Relaxed structures from a DFT study of these cases:
- Ni (Fm-3m)
- pseudomorphic Ni on bare TiN(100)

They can include metastable forms and reference structures, such as a clean host or a free molecule. Learned potentials proposed many of the starting structures, and made any amorphous part.

Whole layers (N8NiTi8, net moment 1 μB), relaxed in r2SCAN+rVV10 with the first 4 atoms held:
17
Lattice="2.4854 -1.6569 0 1.6569 2.4854 0 0 0 36.8" pbc="T T F"
Ti 0 0 2
N 2.071 0.414 2
N 0 0 4.112
Ti 2.071 0.414 4.112
Ti 0 0 6.235
N 2.071 0.414 6.229
N 0 0 8.331
Ti 2.071 0.415 8.353
Ti 0 0 10.444
N 2.071 0.415 10.459
N 2.485 -1.656 12.561
Ti 2.071 0.415 12.555
Ti 2.485 -1.656 14.667
N 2.071 0.415 14.707
N 2.485 -1.656 16.729
Ti 2.071 0.415 16.809
Ni 0 0 18.602

Whole layers (N8NiTi8), relaxed in r2SCAN+rVV10 with the first 4 atoms held:
17
Lattice="2.4854 -1.6569 0 1.6569 2.4854 0 0 0 36.8" pbc="T T F"
Ti 0 0 2
N 2.071 0.414 2
N 0 0 4.112
Ti 2.071 0.414 4.112
Ti 0 0 6.241
N 2.071 0.414 6.227
N 0 0 8.335
Ti 2.071 0.414 8.351
Ti 0 0 10.441
N 2.071 0.414 10.464
N 0 0 12.563
Ti 2.071 0.414 12.574
Ti 0 0 14.667
N 2.071 0.414 14.693
Ti 2.071 0.414 16.763
N 0 0 16.859
Ni 1.243 -0.828 18.604

Whole layers (N8NiTi8), relaxed in PBEsol with the first 4 atoms held:
17
Lattice="2.4854 -1.6569 0 1.6569 2.4854 0 0 0 36.8" pbc="T T F"
Ti 0 0 2
N 2.071 0.414 2
N 0 0 4.112
Ti 2.071 0.414 4.112
Ti 2.485 -1.657 6.218
N 2.071 0.415 6.21
N 2.484 -1.656 8.303
Ti 2.07 0.415 8.314
Ti 2.484 -1.656 10.403
N 2.07 0.415 10.411
N 2.484 -1.656 12.503
Ti 2.07 0.415 12.496
Ti 2.484 -1.656 14.58
N 2.07 0.415 14.632
N 0 0 16.647
Ti 2.071 0.414 16.697
Ni 0 0 18.444

Whole layers (N8NiTi8), relaxed in rev-vdW-DF2 with the first 4 atoms held:
17
Lattice="2.4854 -1.6569 0 1.6569 2.4854 0 0 0 36.8" pbc="T T F"
Ti 0 0 2
N 2.071 0.414 2
N 0 0 4.112
Ti 2.071 0.414 4.112
Ti 0 0 6.242
N 2.071 0.414 6.231
N 0 0 8.345
Ti 2.071 0.414 8.354
Ti 0 0 10.461
N 2.072 0.414 10.47
N 0 0 12.58
Ti 2.072 0.414 12.577
Ti 0.001 0 14.675
N 2.072 0.414 14.731
N 0.002 -0.001 16.765
Ti 2.073 0.413 16.823
Ni 0.002 -0.001 18.593

Whole layers (N8NiTi8, net moment 0.3 μB), relaxed in RPBE with the first 4 atoms held:
17
Lattice="2.4854 -1.6569 0 1.6569 2.4854 0 0 0 36.8" pbc="T T F"
Ti 0 0 2
N 2.071 0.414 2
N 0 0 4.112
Ti 2.071 0.414 4.112
Ti 0 0 6.285
N 2.071 0.414 6.269
N 0 0 8.415
Ti 2.072 0.414 8.425
Ti 0.001 0 10.561
N 2.072 0.414 10.575
N 0.001 0 12.714
Ti 2.072 0.414 12.717
Ti 0.001 -0.001 14.84
N 2.072 0.414 14.902
N 0.001 -0.001 16.972
Ti 2.073 0.413 17.032
Ni 0.001 -0.001 18.832

Whole layers (N8Ni2Ti8, net moment 1.4 μB), relaxed in r2SCAN+rVV10 with the first 4 atoms held:
18
Lattice="2.4854 -1.6569 0 1.6569 2.4854 0 0 0 36.8" pbc="T T F"
Ti 0 0 2
N 2.071 0.414 2
N 0 0 4.112
Ti 2.071 0.414 4.112
Ti 0 0 6.233
N 2.071 0.414 6.229
N 0 0 8.33
Ti 2.071 0.414 8.352
Ti 0 0 10.443
N 2.071 0.414 10.456
Ti 2.071 0.414 12.551
N 4.141 0.828 12.561
Ti 0.001 0 14.666
N 2.07 0.414 14.7
N 4.141 0.828 16.733
Ti 2.065 0.413 16.793
Ni 0.026 0.005 18.62
Ni 2.101 0.42 19.694

Whole layers (N8Ni2Ti8, net moment 1.2 μB), relaxed in PBEsol with the first 4 atoms held:
18
Lattice="2.4854 -1.6569 0 1.6569 2.4854 0 0 0 36.8" pbc="T T F"
Ti 0 0 2
N 2.071 0.414 2
N 0 0 4.112
Ti 2.071 0.414 4.112
Ti 0 0 6.217
N 2.071 0.414 6.21
N 0 0 8.3
Ti 2.071 0.414 8.317
N 2.071 0.414 10.411
Ti 1.657 2.485 10.398
Ti 2.071 0.414 12.495
N 1.657 2.485 12.499
N 2.071 0.414 14.626
Ti 1.657 2.485 14.59
N 1.657 2.485 16.644
Ti 2.071 0.414 16.703
Ni 4.141 0.828 18.501
Ni 2.07 0.414 19.571

Whole layers (N8Ni2Ti8, net moment 1.1 μB), relaxed in rev-vdW-DF2 with the first 4 atoms held:
18
Lattice="2.4854 -1.6569 0 1.6569 2.4854 0 0 0 36.8" pbc="T T F"
Ti 0 0 2
N 2.071 0.414 2
N 0 0 4.112
Ti 2.071 0.414 4.112
Ti 0 0 6.24
N 2.071 0.414 6.232
N 0 0 8.341
Ti 2.072 0.414 8.358
Ti 0.001 0 10.457
N 2.072 0.414 10.471
N 0.001 0 12.576
Ti 2.072 0.414 12.576
Ti 0.001 0 14.684
N 2.072 0.414 14.725
N 0.001 0 16.76
Ti 2.073 0.415 16.822
Ni 0.001 0 18.643
Ni 2.072 0.414 19.765

Whole layers (N8Ni2Ti8, net moment 1.2 μB), relaxed in RPBE with the first 4 atoms held:
18
Lattice="2.4854 -1.6569 0 1.6569 2.4854 0 0 0 36.8" pbc="T T F"
Ti 0 0 2
N 2.071 0.414 2
N 0 0 4.112
Ti 2.071 0.414 4.112
N 2.071 0.414 6.27
Ti 4.142 0.828 6.281
Ti 2.07 0.414 8.428
N 4.141 0.828 8.41
N 2.07 0.414 10.574
Ti 4.141 0.828 10.556
Ti 2.069 0.414 12.713
N 4.14 0.828 12.709
Ti 4.14 0.828 14.848
N 2.069 0.414 14.895
Ti 2.069 0.414 17.021
N 4.14 0.828 16.963
Ni 4.139 0.828 18.878
Ni 2.068 0.414 20.082

Whole layers (N8Ni3Ti8, net moment 2.2 μB), relaxed in r2SCAN+rVV10 with the first 4 atoms held:
19
Lattice="2.4854 -1.6569 0 1.6569 2.4854 0 0 0 36.8" pbc="T T F"
Ti 0 0 2
N 2.071 0.414 2
N 0 0 4.112
Ti 2.071 0.414 4.112
Ti 0 0 6.233
N 2.071 0.414 6.229
N 0 0 8.332
Ti 2.071 0.414 8.349
Ti 0 0 10.448
N 2.071 0.414 10.454
Ti 2.071 0.414 12.549
N 0 0 12.564
Ti 0 0 14.666
N 2.071 0.414 14.704
N 0 0 16.722
Ti 2.071 0.414 16.82
Ni 0.001 0 18.599
Ni 2.071 0.414 19.827
Ni 0 0 20.921

Whole layers (N8Ni3Ti8, net moment 1.5 μB), relaxed in PBEsol with the first 4 atoms held:
19
Lattice="2.4854 -1.6569 0 1.6569 2.4854 0 0 0 36.8" pbc="T T F"
Ti 0 0 2
N 2.071 0.414 2
N 0 0 4.112
Ti 2.071 0.414 4.112
Ti 0 0 6.214
N 2.071 0.414 6.211
N 0 0 8.3
Ti 2.071 0.414 8.317
Ti 0 0 10.4
N 2.071 0.414 10.407
N 0 0 12.501
Ti 2.071 0.414 12.487
Ti 0 0 14.585
N 2.071 0.414 14.627
N 0 0 16.634
Ti 2.071 0.414 16.706
Ni 0 0 18.471
Ni 2.071 0.414 19.729
Ni 0 0 20.79

Whole layers (N8Ni3Ti8, net moment 1.6 μB), relaxed in rev-vdW-DF2 with the first 4 atoms held:
19
Lattice="2.4854 -1.6569 0 1.6569 2.4854 0 0 0 36.8" pbc="T T F"
Ti 0 0 2
N 2.071 0.414 2
N 0 0 4.112
Ti 2.071 0.414 4.112
Ti 0 0 6.238
N 2.071 0.414 6.233
N 1.657 2.485 8.341
Ti 2.071 0.414 8.357
N 2.07 0.414 10.468
Ti 4.142 0.828 10.459
Ti 2.07 0.414 12.568
N 4.141 0.828 12.579
N 2.07 0.414 14.726
Ti 4.141 0.828 14.68
Ti 2.07 0.414 16.828
N 4.141 0.828 16.751
Ni 4.14 0.828 18.615
Ni 2.069 0.414 19.892
Ni 4.14 0.828 20.982

Whole layers (N8Ni3Ti8, net moment 1.8 μB), relaxed in RPBE with the first 4 atoms held:
19
Lattice="2.4854 -1.6569 0 1.6569 2.4854 0 0 0 36.8" pbc="T T F"
Ti 0 0 2
N 2.071 0.414 2
N 0 0 4.112
Ti 2.071 0.414 4.112
N 2.071 0.414 6.27
Ti 1.657 2.485 6.28
Ti 2.07 0.414 8.427
N 4.142 0.828 8.412
N 2.07 0.414 10.572
Ti 4.141 0.828 10.561
Ti 2.07 0.414 12.707
N 4.141 0.828 12.713
Ti 4.141 0.828 14.846
N 2.069 0.413 14.897
Ti 2.069 0.413 17.035
N 4.14 0.828 16.958
Ni 4.14 0.828 18.858
Ni 2.069 0.413 20.178
Ni 4.14 0.828 21.311
